Relaxed structures from a DFT study of interstitial H in amorphous In-Ga-Zn oxide (In:Ga:Zn = 3:1:1)

They can include metastable forms and reference structures, such as a clean host or a free molecule. Learned potentials proposed many of the starting structures, and made any amorphous part.

A periodic cell (Ga14HIn42O98Zn14, charge +1), relaxed in r2SCAN:
169
Lattice="13.0071 0 0 0 13.0071 0 0 0 13.0071" pbc="T T T"
O 11.802 0.732 0.013
O 3.153 5.814 0.023
O 2.277 8.489 0.033
O 8.15 8.362 0.246
O 3.633 11.267 0.241
O 6.421 10.524 0.324
O 10.305 5.731 0.478
Ga 4.996 6.026 0.545
Ga 11.622 7.061 0.627
Zn 11.523 10.336 0.615
Ga 1.78 6.835 0.702
Zn 8.409 10.35 0.677
O 8.905 0.635 0.784
O 6.92 5.498 0.757
Ga 8.053 2.208 0.868
In 3.245 3.448 0.909
In 12.584 2.384 0.986
O 1.179 3.763 0.993
In 1.844 10.315 0.966
O 5.403 7.719 1.265
O 1.547 12.59 1.252
Ga 3.22 0.368 1.383
Ga 5.066 10.98 1.417
O 6.281 2.254 1.488
O 12.068 8.687 1.499
O 4.483 4.8 2.003
In 7.461 7.29 1.955
O 11.595 11.761 2.074
Zn 10.032 0.023 2.184
O 4.761 12.66 2.236
O 8.61 3.371 2.257
O 11.739 3.664 2.36
In 6.552 4.206 2.371
In 10.081 4.985 2.43
O 8.893 11.219 2.361
O 1.774 6.655 2.509
O 3.415 1.965 2.575
O 11.907 6.396 2.645
In 0.416 4.965 2.904
O 1.155 10.119 2.87
O 4.392 10.092 2.855
O 9.116 6.727 3.021
O 0.286 1.553 3.068
In 0.419 12.207 3.135
Ga 12.29 8.115 3.247
In 5.511 1.406 3.263
In 3.496 5.867 3.498
O 6.377 6.058 3.475
O 7.481 8.982 3.482
Zn 10.562 10.921 3.535
O 10.303 1.125 3.779
Ga 2.011 1.754 3.814
O 2.118 4.192 3.839
O 2.273 12.88 3.875
In 7.613 11.276 3.992
O 7.272 0.431 4.05
In 5.505 8.738 4.109
O 10.985 9.155 4.14
In 11.797 2.641 4.238
Zn 2.13 9.03 4.163
In 8.613 2.371 4.252
O 6.526 3.183 4.287
In 3.94 11.699 4.324
O 3.663 7.803 4.407
O 9.931 4.077 4.476
In 9.204 8.104 4.545
O 0.354 8.135 4.815
O 12.221 11.735 4.819
O 12.564 4.575 4.998
O 4.774 0.586 5.146
O 5.835 10.7 5.081
O 9.329 11.543 5.145
In 6.276 5.158 5.312
O 4.191 5.287 5.401
O 2.792 10.381 5.404
Zn 10.814 12.997 5.466
O 1.927 2.098 5.614
Ga 10.889 5.143 5.668
In 12.42 9.916 5.738
O 10.453 6.921 5.779
O 6.072 7.455 5.911
In 2.16 4.298 5.951
O 11.802 1.719 6.104
In 6.825 0.693 6.152
O 8.611 1.763 6.271
O 8.618 9.037 6.397
In 3.915 7.157 6.507
O 1.987 6.347 6.569
In 3.567 1.255 6.764
Ga 0.566 7.41 6.786
Zn 5.505 10.709 7.037
O 6.911 4.607 7.149
Zn 0.383 1.918 7.163
Ga 7.299 8.005 7.163
O 0.736 9.172 7.21
In 9.124 11.136 7.224
O 3.618 3.426 7.305
O 11.021 9.984 7.287
O 10.445 4.484 7.352
In 2.397 10.476 7.431
O 7.05 12.043 7.425
O 10.542 12.752 7.505
In 10.274 1.917 7.636
O 0.84 3.935 7.608
O 4.056 12.009 7.634
O 5.586 1.532 7.683
In 10.31 7.951 7.655
O 3.762 8.865 7.757
H 5.917 5.979 7.945
O 12.27 6.833 8.012
O 0.907 11.877 7.95
O 8.431 6.885 8.074
O 2.007 1.41 8.23
O 6.358 9.232 8.216
Zn 12.008 11.604 8.214
In 5.484 3.58 8.305
O 5.042 6.238 8.298
In 12.131 4.583 8.573
In 8.52 4.862 8.618
O 12.053 2.379 8.871
In 2.246 3.32 9.039
In 5.632 12.909 9.036
O 9.27 2.969 9.093
O 8.841 10.773 9.293
In 4.843 8.045 9.394
In 1.872 12.856 9.557
O 10.327 8.385 9.716
Ga 7.246 10.071 9.681
O 6.895 3.996 9.821
O 4.15 3.335 9.931
O 3.121 6.949 10.125
O 11.986 11.076 10.079
O 5.908 11.198 10.18
In 12.128 7.43 10.333
O 3.878 0.179 10.369
O 2.184 10.899 10.387
O 11.873 5.386 10.458
Zn 10.277 10.34 10.521
O 6.438 1.093 10.623
In 8.251 2.014 10.557
O 0.811 8.584 10.553
O 7.237 8.544 10.696
O 9.922 0.767 10.775
In 11.814 1.651 10.836
O 1.771 4.293 10.777
Ga 0.449 10.372 10.826
O 8.88 5.635 10.871
O 0.652 0.668 10.985
In 3.71 5.168 11.052
Ga 2.529 8.272 11.219
O 4.297 9.107 11.171
In 4.11 11.242 11.235
In 4.724 1.937 11.446
In 9.104 7.652 11.431
In 7.034 4.846 11.729
O 5.525 6.432 11.682
Zn 10.397 4.708 11.832
Zn 0.304 4.633 11.935
O 11.07 8.002 12.104
O 11.818 3.333 12.15
O 8.245 3.16 12.31
O 4.871 3.858 12.422
In 6.06 8.583 12.448
Zn 10.009 12.813 12.421
O 9.956 10.849 12.473
O 0.249 10.769 12.633
Zn 0.436 12.765 12.662
O 0.215 6.342 12.909
O 3.376 1.517 12.963

A periodic cell (Ga14HIn42O98Zn14, charge +1), relaxed in HSE06:
169
Lattice="13.0071 0 0 0 13.0071 0 0 0 13.0071" pbc="T T T"
O 11.834 0.773 0.022
O 3.166 5.827 0.029
O 2.266 8.488 0.04
O 3.646 11.236 0.224
O 8.16 8.344 0.258
O 6.421 10.508 0.319
O 10.332 5.716 0.494
Ga 5.01 6.014 0.55
Ga 11.631 7.054 0.621
Zn 11.532 10.342 0.621
Ga 1.789 6.829 0.714
Zn 8.408 10.345 0.674
O 8.917 0.648 0.787
O 6.923 5.476 0.763
Ga 8.046 2.207 0.876
In 3.254 3.449 0.925
In 1.858 10.329 0.944
In 12.591 2.422 0.986
O 1.2 3.755 1.046
O 1.563 12.597 1.245
O 5.43 7.704 1.256
Ga 3.216 0.394 1.405
Ga 5.072 10.989 1.404
O 6.286 2.247 1.518
O 12.034 8.674 1.509
O 4.484 4.807 2.02
In 7.466 7.275 1.958
O 11.59 11.766 2.08
Zn 10.017 0.024 2.202
O 4.757 12.669 2.223
O 8.61 3.368 2.259
O 11.735 3.659 2.375
In 6.554 4.195 2.377
In 10.079 4.982 2.438
O 8.881 11.216 2.374
O 1.768 6.641 2.512
O 3.409 1.969 2.599
O 11.912 6.377 2.652
O 1.185 10.143 2.838
In 0.41 4.959 2.929
O 4.433 10.115 2.86
O 9.134 6.737 3.008
O 0.28 1.551 3.094
In 0.42 12.198 3.123
Ga 12.249 8.091 3.25
In 5.513 1.398 3.277
In 3.474 5.864 3.498
O 6.441 6.014 3.487
O 7.475 8.964 3.495
Zn 10.555 10.905 3.528
O 10.293 1.129 3.793
Ga 2.001 1.732 3.831
O 2.101 4.222 3.88
O 2.269 12.868 3.868
In 7.62 11.274 4.007
O 7.258 0.415 4.065
In 5.506 8.762 4.123
Zn 2.125 9.037 4.144
O 10.954 9.136 4.141
In 11.785 2.635 4.245
In 8.607 2.372 4.257
O 6.524 3.164 4.29
In 3.947 11.706 4.307
O 3.676 7.803 4.38
O 9.905 4.075 4.479
In 9.177 8.089 4.552
O 0.338 8.149 4.791
O 12.223 11.713 4.806
O 12.52 4.56 5.005
O 4.766 0.58 5.15
O 5.849 10.71 5.081
O 9.326 11.53 5.155
In 6.26 5.137 5.309
O 4.19 5.295 5.389
O 2.826 10.378 5.38
Zn 10.822 12.986 5.465
O 1.948 2.1 5.623
Ga 10.856 5.136 5.673
In 12.382 9.895 5.718
O 10.417 6.912 5.784
O 6.06 7.47 5.904
In 2.191 4.302 5.971
O 11.796 1.723 6.114
In 6.829 0.691 6.156
O 8.614 1.741 6.256
O 8.6 9.024 6.408
O 1.986 6.359 6.54
In 3.913 7.165 6.474
In 3.574 1.26 6.768
Ga 0.572 7.424 6.775
Zn 5.518 10.736 7.035
O 6.876 4.613 7.146
Zn 0.389 1.945 7.161
Ga 7.276 8.001 7.173
O 0.733 9.19 7.162
In 9.13 11.128 7.225
O 3.635 3.426 7.315
O 11.011 9.964 7.276
O 10.432 4.519 7.377
In 2.392 10.489 7.383
O 7.052 12.053 7.43
O 10.55 12.735 7.504
In 10.268 1.885 7.638
O 0.86 3.946 7.622
O 4.055 12.012 7.639
O 5.584 1.525 7.677
In 10.285 7.94 7.651
O 3.713 8.858 7.73
H 5.878 5.982 7.94
O 12.273 6.85 7.988
O 0.929 11.869 7.964
O 8.413 6.875 8.07
O 2.017 1.416 8.238
O 6.329 9.22 8.235
Zn 12.024 11.574 8.213
In 5.5 3.56 8.32
O 5.009 6.272 8.269
In 12.138 4.6 8.547
In 8.5 4.854 8.596
O 12.018 2.413 8.875
O 9.161 2.917 9.013
In 2.271 3.321 9.039
In 5.623 12.917 9.041
O 8.826 10.763 9.278
In 4.77 8.06 9.355
In 1.888 12.855 9.554
O 10.324 8.373 9.704
Ga 7.232 10.07 9.683
O 6.884 4.065 9.817
O 4.166 3.337 9.935
O 11.991 11.035 10.07
O 3.118 6.935 10.152
O 5.909 11.213 10.181
In 12.127 7.454 10.303
O 3.883 0.176 10.377
O 11.916 5.412 10.427
O 2.184 10.919 10.417
Zn 10.266 10.349 10.513
O 6.428 1.129 10.596
In 8.26 2.003 10.562
O 0.817 8.584 10.56
O 7.284 8.577 10.731
O 9.948 0.806 10.792
In 11.839 1.674 10.837
O 1.805 4.275 10.777
Ga 0.458 10.371 10.834
O 8.903 5.637 10.889
O 0.638 0.647 10.957
In 3.727 5.162 11.07
Ga 2.53 8.259 11.239
O 4.302 9.096 11.152
In 4.114 11.232 11.227
In 9.112 7.653 11.435
In 4.72 1.941 11.452
In 7.061 4.861 11.731
O 5.54 6.415 11.696
Zn 10.448 4.751 11.823
Zn 0.323 4.668 11.89
O 11.854 3.354 12.133
O 11.077 7.968 12.084
O 8.191 3.133 12.303
O 4.843 3.85 12.438
In 6.075 8.567 12.445
Zn 10.033 12.835 12.432
O 9.961 10.861 12.474
O 0.254 10.775 12.636
Zn 0.446 12.777 12.659
O 0.228 6.335 12.923
O 3.394 1.526 12.98

A periodic cell (Ga14HIn42O98Zn14, charge -1), relaxed in r2SCAN:
169
Lattice="13.0071 0 0 0 13.0071 0 0 0 13.0071" pbc="T T T"
O 3.667 11.337 0.304
O 8.158 8.353 0.35
O 6.403 10.534 0.351
O 10.321 5.756 0.474
Ga 4.965 6.009 0.452
Ga 1.836 6.897 0.614
Ga 11.643 7.081 0.624
Zn 11.488 10.345 0.63
O 6.889 5.521 0.736
Zn 8.386 10.34 0.693
O 8.9 0.674 0.782
Ga 8.052 2.253 0.848
In 3.238 3.47 0.876
O 1.164 3.748 0.923
In 12.558 2.386 0.954
In 1.837 10.362 0.959
O 5.349 7.706 1.185
O 1.556 12.619 1.247
Ga 3.267 0.342 1.345
O 6.279 2.28 1.466
O 12.039 8.704 1.53
Ga 5.075 10.938 1.493
O 4.466 4.807 1.965
In 7.361 7.328 2.018
O 11.57 11.766 2.099
Zn 10.008 0.025 2.177
O 8.602 3.417 2.241
O 11.739 3.684 2.321
O 4.787 12.65 2.284
In 6.524 4.244 2.36
In 10.077 5.026 2.428
O 1.826 6.651 2.434
O 8.852 11.24 2.378
O 3.427 1.953 2.54
O 11.896 6.393 2.644
In 0.45 4.98 2.815
O 4.411 10.064 2.934
O 1.203 10.163 2.88
O 0.281 1.548 3.015
O 9.018 6.696 3.094
In 0.416 12.214 3.135
In 5.516 1.433 3.257
Ga 12.214 8.109 3.269
In 3.533 5.887 3.498
O 6.26 6.094 3.492
Zn 10.526 10.918 3.545
O 7.422 8.981 3.578
O 10.302 1.137 3.755
Ga 2.013 1.764 3.765
O 2.127 4.154 3.753
O 2.267 12.888 3.871
In 7.589 11.328 4.022
O 7.274 0.485 4.077
In 8.627 2.411 4.223
In 11.816 2.645 4.197
Zn 2.151 9.022 4.17
O 10.92 9.156 4.159
O 6.536 3.208 4.256
In 5.477 8.751 4.336
In 3.933 11.726 4.343
O 9.979 4.09 4.447
O 3.649 7.774 4.505
In 9.152 8.074 4.632
O 0.335 8.162 4.763
O 12.231 11.747 4.832
O 12.626 4.555 4.944
O 4.762 0.631 5.148
O 5.833 10.778 5.11
O 9.326 11.537 5.156
O 4.183 5.2 5.378
In 6.281 5.208 5.351
O 2.803 10.389 5.422
Zn 10.802 0 5.462
O 1.857 2.059 5.569
Ga 10.957 5.132 5.651
O 10.589 6.926 5.737
In 12.43 9.919 5.729
In 2.06 4.242 5.876
O 11.801 1.717 6.061
O 6.045 7.395 6.067
In 6.807 0.888 6.181
O 8.668 1.813 6.237
O 1.883 6.285 6.396
O 8.605 8.963 6.488
In 3.864 6.924 6.67
Ga 0.515 7.37 6.729
In 3.545 1.258 6.766
Zn 0.359 1.899 7.142
O 6.972 4.419 7.059
Zn 5.614 10.886 7.058
O 3.504 3.356 7.236
O 0.757 9.117 7.154
In 9.114 11.144 7.234
O 10.511 4.4 7.293
O 11.049 10.003 7.289
Ga 7.226 7.961 7.411
O 7.114 12.242 7.422
In 2.487 10.33 7.457
O 10.577 12.768 7.492
In 10.294 1.961 7.613
O 0.778 3.901 7.578
In 10.334 7.957 7.646
O 5.54 1.638 7.716
O 4.06 12.019 7.67
O 3.767 8.697 7.839
O 8.585 6.786 7.964
O 12.271 6.812 8.018
O 6.478 9.528 8.125
O 1.943 1.32 8.212
O 0.977 11.639 8.172
Zn 12.009 11.601 8.24
In 5.333 3.854 8.269
O 4.374 5.774 8.465
In 12.119 4.572 8.606
In 8.459 4.828 8.559
O 12.057 2.35 8.879
H 6.455 7.222 8.913
In 5.663 0.002 9.044
In 2.202 3.271 8.983
O 9.317 3.015 9.108
O 8.874 10.875 9.291
In 4.814 7.696 9.445
In 1.963 12.783 9.596
O 10.343 8.421 9.717
Ga 7.261 10.163 9.68
O 6.871 3.983 9.803
O 4.069 3.272 9.918
O 11.918 11.23 10.144
O 2.949 7.107 10.295
In 12.125 7.439 10.323
O 6.037 11.372 10.258
O 3.892 0.153 10.402
In 8.234 2.077 10.535
O 11.826 5.405 10.471
O 0.7 8.688 10.53
Zn 10.249 10.348 10.522
O 6.449 1.129 10.692
O 1.672 4.321 10.668
O 2.248 10.736 10.66
O 9.889 0.805 10.782
In 11.817 1.607 10.825
O 7.454 8.765 10.828
Ga 0.364 10.452 10.85
In 3.603 5.218 10.903
O 8.856 5.683 10.907
O 0.682 0.624 10.971
Ga 2.516 8.643 11.14
O 4.438 9.158 11.122
In 4.271 11.261 11.313
In 4.731 1.993 11.434
In 9.139 7.678 11.5
O 5.521 6.473 11.59
In 7.011 4.881 11.688
Zn 10.348 4.695 11.836
Zn 0.283 4.65 11.927
O 11.801 3.325 12.12
O 11.097 8.045 12.121
O 8.277 3.217 12.301
O 4.859 3.935 12.362
In 6.091 8.588 12.415
Zn 9.961 12.817 12.4
O 9.925 10.861 12.496
O 0.192 10.801 12.675
Zn 0.442 12.784 12.672
O 0.228 6.356 12.92
O 11.788 0.724 12.994
O 3.406 1.531 12.951
O 3.128 5.775 12.963
O 2.284 8.58 13.003

A periodic cell (Ga14HIn42O98Zn14, charge -1), relaxed in HSE06:
169
Lattice="13.0071 0 0 0 13.0071 0 0 0 13.0071" pbc="T T T"
O 11.812 0.766 0.015
O 3.147 5.8 0.035
O 2.259 8.527 0.05
O 3.662 11.264 0.25
O 8.171 8.342 0.336
O 6.407 10.506 0.349
O 10.347 5.75 0.501
Ga 4.995 6.012 0.511
Ga 11.647 7.079 0.621
Zn 11.507 10.351 0.629
Ga 1.812 6.855 0.699
Zn 8.385 10.339 0.685
O 8.905 0.684 0.788
O 6.897 5.492 0.754
Ga 8.038 2.249 0.856
In 3.248 3.446 0.925
In 12.571 2.418 0.967
O 1.185 3.74 1.003
In 1.857 10.36 0.95
O 5.396 7.713 1.198
O 1.563 12.61 1.237
Ga 3.242 0.369 1.384
O 6.283 2.27 1.504
O 12.012 8.689 1.535
Ga 5.065 10.951 1.452
O 4.478 4.806 2.006
In 7.401 7.315 2.004
O 11.573 11.767 2.096
Zn 10.007 0.029 2.188
O 8.607 3.408 2.242
O 4.773 12.658 2.247
O 11.73 3.67 2.347
In 6.538 4.226 2.382
In 10.078 5.019 2.438
O 8.852 11.239 2.386
O 1.789 6.63 2.502
O 3.418 1.955 2.575
O 11.906 6.378 2.667
In 0.423 4.956 2.883
O 4.423 10.094 2.914
O 1.219 10.172 2.856
O 0.274 1.544 3.052
O 9.075 6.729 3.058
In 0.416 12.206 3.123
In 5.518 1.418 3.273
Ga 12.194 8.093 3.274
In 3.492 5.864 3.503
O 6.37 6.053 3.494
Zn 10.529 10.91 3.541
O 7.43 8.966 3.562
O 10.291 1.138 3.771
Ga 1.999 1.754 3.798
O 2.101 4.148 3.807
O 2.265 12.878 3.851
In 7.605 11.34 4.028
O 7.265 0.475 4.094
In 8.617 2.408 4.229
In 11.794 2.631 4.214
Zn 2.15 9.034 4.165
O 10.911 9.147 4.157
O 6.536 3.181 4.264
In 5.486 8.779 4.286
In 3.937 11.73 4.327
O 9.945 4.09 4.452
O 3.677 7.777 4.45
In 9.144 8.075 4.615
O 0.323 8.187 4.759
O 12.226 11.73 4.811
O 12.572 4.534 4.966
O 4.751 0.623 5.144
O 5.851 10.784 5.077
O 9.325 11.53 5.168
O 4.186 5.207 5.342
In 6.268 5.212 5.346
O 2.859 10.372 5.415
Zn 10.809 12.998 5.468
O 1.882 2.055 5.598
Ga 10.915 5.131 5.652
O 10.54 6.919 5.745
In 12.4 9.914 5.722
In 2.114 4.249 5.913
O 6.046 7.421 6.03
O 11.797 1.723 6.083
In 6.813 0.898 6.191
O 8.679 1.792 6.227
O 1.885 6.309 6.347
O 8.613 8.955 6.467
In 3.865 6.983 6.583
Ga 0.533 7.397 6.726
In 3.561 1.257 6.782
O 6.977 4.394 7.019
Zn 5.622 10.919 7.025
Zn 0.376 1.933 7.142
O 0.754 9.149 7.134
O 3.528 3.359 7.248
In 9.114 11.147 7.239
O 10.482 4.455 7.321
O 11.031 9.987 7.276
Ga 7.218 7.986 7.368
In 2.475 10.372 7.435
O 7.114 12.256 7.423
O 10.579 12.752 7.5
In 10.288 1.92 7.625
O 0.812 3.94 7.608
In 10.299 7.949 7.635
O 4.064 12.044 7.642
O 5.543 1.64 7.708
O 3.7 8.696 7.839
O 8.527 6.802 7.989
O 12.277 6.846 8.002
O 0.982 11.737 8.043
O 6.485 9.542 8.079
O 1.961 1.376 8.232
Zn 12.037 11.572 8.22
In 5.348 3.895 8.26
O 4.443 5.826 8.27
In 8.448 4.813 8.496
In 12.119 4.594 8.575
O 12.02 2.401 8.883
In 5.638 0.007 9.042
O 9.226 2.967 9.041
In 2.241 3.306 8.997
H 6.45 7.332 9.063
O 8.844 10.868 9.284
In 4.75 7.64 9.377
In 1.91 12.826 9.571
O 10.342 8.411 9.699
Ga 7.222 10.159 9.659
O 6.876 4.075 9.794
O 4.118 3.316 9.916
O 11.966 11.106 10.102
O 5.955 11.336 10.219
O 2.975 6.927 10.297
In 12.136 7.477 10.282
O 3.876 0.181 10.381
O 11.899 5.436 10.442
In 8.223 2.076 10.535
Zn 10.242 10.373 10.505
O 2.189 10.915 10.548
O 0.792 8.642 10.562
O 6.434 1.146 10.662
O 9.905 0.848 10.8
In 11.817 1.663 10.834
O 1.728 4.206 10.76
O 8.894 5.71 10.95
O 7.46 8.814 10.858
Ga 0.423 10.414 10.859
O 0.622 0.631 10.951
In 3.629 5.121 11.051
O 4.334 9.101 11.116
Ga 2.54 8.398 11.23
In 4.172 11.229 11.238
In 4.7 1.965 11.429
In 9.146 7.709 11.49
In 7.058 4.914 11.693
O 5.522 6.434 11.658
Zn 10.406 4.761 11.833
Zn 0.291 4.674 11.9
O 11.813 3.356 12.127
O 11.119 8.014 12.091
O 8.206 3.19 12.294
O 4.807 3.87 12.417
In 6.077 8.582 12.403
Zn 9.978 12.845 12.412
O 9.94 10.877 12.491
O 0.221 10.788 12.669
Zn 0.437 12.786 12.66
O 3.401 1.521 12.974
O 0.235 6.337 12.951

A periodic cell (Ga14HIn42O98Zn14, charge +1), relaxed in r2SCAN:
169
Lattice="13.0071 0 0 0 13.0071 0 0 0 13.0071" pbc="T T T"
O 11.824 0.697 0.006
O 3.172 5.793 0.04
O 2.302 8.488 0.037
O 3.647 11.25 0.173
O 8.171 8.346 0.264
O 6.435 10.506 0.278
O 10.323 5.738 0.502
Ga 5.019 6.016 0.549
Ga 11.634 7.069 0.631
Zn 11.55 10.337 0.626
Ga 1.822 6.842 0.717
Zn 8.419 10.323 0.681
O 8.942 0.652 0.789
O 6.93 5.484 0.752
Ga 8.09 2.224 0.862
In 3.258 3.448 0.868
In 12.578 2.345 0.997
O 1.178 3.724 0.981
In 1.88 10.324 0.966
Ga 3.25 0.392 1.337
O 5.421 7.712 1.25
O 1.585 12.604 1.273
Ga 5.075 10.969 1.358
O 6.314 2.249 1.456
O 12.064 8.677 1.536
O 4.5 4.771 1.993
In 7.48 7.275 1.958
O 11.624 11.763 2.084
Zn 10.046 0.013 2.192
O 4.766 12.645 2.187
O 8.635 3.377 2.267
O 11.747 3.643 2.363
In 6.565 4.191 2.377
In 10.097 4.988 2.45
O 8.896 11.225 2.355
O 3.444 1.954 2.54
O 1.807 6.617 2.522
O 11.914 6.362 2.691
In 0.44 4.935 2.794
O 4.403 10.082 2.802
O 1.219 10.164 2.873
O 0.322 1.565 3.096
O 9.129 6.723 3.051
In 5.542 1.383 3.221
In 0.459 12.229 3.17
Ga 12.239 8.082 3.285
In 3.515 5.813 3.504
O 6.408 6.029 3.469
O 7.488 8.985 3.465
Zn 10.563 10.909 3.517
O 10.319 1.119 3.788
Ga 2.061 1.837 3.823
O 2.084 4.104 3.796
O 7.291 0.432 4.046
In 7.606 11.287 3.994
O 2.275 12.936 3.996
In 5.51 8.724 4.078
In 11.815 2.626 4.248
Zn 2.122 9.001 4.164
O 10.947 9.147 4.154
In 8.628 2.371 4.256
O 6.538 3.141 4.272
In 3.928 11.659 4.257
O 3.673 7.785 4.383
O 10.005 4.058 4.487
In 9.166 8.097 4.582
O 0.338 8.163 4.819
O 12.217 11.737 4.818
O 12.642 4.561 5.042
O 4.798 0.529 5.086
O 5.821 10.675 5.062
O 9.326 11.515 5.146
In 6.295 5.171 5.341
O 4.208 5.237 5.36
O 2.774 10.377 5.385
Zn 10.801 12.986 5.464
O 2.059 2.168 5.659
Ga 10.933 5.145 5.683
In 12.383 9.918 5.733
O 10.493 6.921 5.78
In 1.825 4.344 5.894
O 6.109 7.437 5.851
In 6.76 0.813 6.141
O 11.83 1.709 6.118
O 8.629 1.724 6.265
O 8.587 9.001 6.441
O 1.948 6.373 6.504
In 3.951 7.117 6.472
In 3.49 0.968 6.685
Ga 0.546 7.436 6.819
O 7.04 4.336 7.023
Zn 5.514 10.694 7.019
Ga 7.252 7.931 7.198
O 0.685 9.197 7.239
In 9.096 11.142 7.216
Zn 0.358 1.881 7.251
O 10.446 4.457 7.336
O 10.999 9.994 7.29
In 2.372 10.456 7.413
O 6.985 12.127 7.398
O 3.402 4.06 7.513
O 10.535 12.745 7.499
O 5.37 1.658 7.609
In 10.268 1.893 7.639
O 4.017 12.007 7.589
O 0.74 3.907 7.679
H 3.538 5.008 7.72
In 10.284 7.958 7.66
O 3.719 8.847 7.72
O 0.917 11.941 7.905
O 12.256 6.834 8.042
O 8.444 6.838 8.055
O 2.074 1.46 8.217
O 4.967 6.159 8.184
O 6.321 9.198 8.209
Zn 12.015 11.606 8.2
In 5.469 3.804 8.297
In 12.043 4.546 8.643
In 8.491 4.825 8.557
O 12.045 2.316 8.904
In 5.621 12.976 8.984
O 9.326 2.985 9.12
In 2.152 3.319 9.14
In 4.759 7.881 9.316
O 8.804 10.779 9.267
In 1.878 12.876 9.546
O 10.33 8.402 9.718
Ga 7.208 10.054 9.657
O 6.915 3.997 9.822
O 4.141 3.323 9.892
O 11.988 11.092 10.071
O 5.894 11.228 10.103
O 3.018 6.877 10.157
O 3.884 0.175 10.334
In 12.133 7.435 10.306
O 2.172 10.907 10.334
O 11.901 5.387 10.509
Zn 10.26 10.361 10.488
O 6.453 1.108 10.571
In 8.267 2.026 10.553
O 0.81 8.593 10.567
O 7.306 8.575 10.72
O 9.907 0.741 10.785
Ga 0.447 10.38 10.824
In 11.801 1.615 10.872
O 1.79 4.202 10.923
O 8.902 5.651 10.894
O 0.678 0.684 10.988
In 3.723 5.143 11.063
O 4.3 9.057 11.086
Ga 2.528 8.26 11.219
In 4.116 11.204 11.159
In 4.735 1.941 11.396
In 9.135 7.664 11.448
In 7.063 4.864 11.719
O 5.528 6.429 11.669
Zn 10.37 4.688 11.867
Zn 0.283 4.622 11.995
O 11.113 8 12.101
O 11.793 3.311 12.174
O 8.295 3.177 12.304
O 4.897 3.848 12.397
In 6.069 8.559 12.413
Zn 9.997 12.781 12.427
O 9.974 10.826 12.47
O 0.277 10.774 12.636
Zn 0.484 12.766 12.666
O 3.384 1.526 12.914
O 0.235 6.313 12.992
